Relaxed point defects in RbFe2P2 (I4/mmm)

Each is one defect in a periodic cell, named by the atoms that it adds and removes. Nearby atoms may have rearranged, and its site needn't be the most stable one. Unless it was free, the lattice is the bulk crystal's, which may come from another functional.

One interstitial Li atom (Fe32LiP32Rb16), relaxed in r2SCAN with the lattice free:
81
Lattice="-7.7854 -7.7854 0 -3.6973 11.4828 -0.0003 0.2929 23.0634 -14.1296" pbc="T T T"
Rb -7.449 19.124 -14.094
Rb -3.555 23.018 -14.094
Rb -7.347 26.811 -14.095
Rb -3.456 30.702 -14.095
Li -3.506 26.86 -12.045
P -5.55 17.227 -11.881
P -1.657 21.12 -11.881
P -9.398 20.969 -11.817
P -5.506 21.075 -11.847
P -9.292 24.861 -11.847
P -5.4 24.967 -11.817
P -1.646 25 -11.795
P -5.367 28.721 -11.795
Fe -7.545 13.396 -10.606
Fe -9.404 15.228 -10.584
Fe -5.612 15.329 -10.606
Fe -7.444 17.188 -10.584
Fe -3.656 17.265 -10.585
Fe -5.488 19.124 -10.607
Fe -1.696 19.225 -10.585
Fe -7.446 21.064 -10.594
Fe -3.555 21.058 -10.607
Fe -9.303 22.921 -10.594
Fe -5.495 23.015 -10.594
Fe -7.352 24.872 -10.594
Fe -7.556 9.534 -10.469
Fe -1.75 15.34 -10.469
Fe -9.35 19.113 -10.469
Fe -3.544 24.92 -10.469
P -7.594 7.592 -9.253
P -7.542 11.486 -9.313
P -3.701 11.485 -9.321
P -7.5 15.283 -9.317
P -3.703 15.326 -9.313
P -7.398 19.127 -9.313
P -3.6 19.17 -9.318
P -3.558 22.967 -9.313
Rb -5.601 13.384 -7.085
Rb -9.389 17.172 -7.076
Rb -1.714 17.284 -7.076
Rb -5.498 21.067 -7.085
Rb -5.637 9.548 -7.018
Rb -9.444 13.331 -7.026
Rb -1.764 13.421 -7.018
Rb -5.547 17.228 -7.026
P -7.653 3.749 -4.827
P -7.6 7.598 -4.791
P -3.751 7.651 -4.827
P -7.543 11.425 -4.827
P -3.694 11.478 -4.79
P -7.495 15.279 -4.805
P -3.642 15.327 -4.827
P -3.603 19.172 -4.794
Fe -7.696 1.848 -3.55
Fe -5.749 3.793 -3.57
Fe -7.606 5.651 -3.556
Fe -3.795 5.747 -3.57
Fe -5.652 7.604 -3.556
Fe -1.85 7.695 -3.55
Fe -11.383 9.442 -3.551
Fe -9.444 11.382 -3.551
Fe -5.642 11.472 -3.555
Fe -7.499 13.329 -3.57
Fe -3.688 13.426 -3.555
Fe -5.545 15.282 -3.57
Fe -9.541 3.698 -3.536
Fe -9.538 7.592 -3.537
Fe -7.594 9.536 -3.537
Fe -3.7 9.54 -3.536
P -5.796 -1.991 -2.257
P -9.586 1.799 -2.256
P -5.751 1.845 -2.32
P -1.89 1.888 -2.293
P -9.539 5.646 -2.294
P -5.707 5.705 -2.295
P -1.846 5.749 -2.32
P -5.647 9.538 -2.294
Rb -3.8 3.798 -0.521
Rb -7.692 -0.095 -0.036
Rb -7.588 7.587 -0.04
Rb -3.708 11.491 -0.039
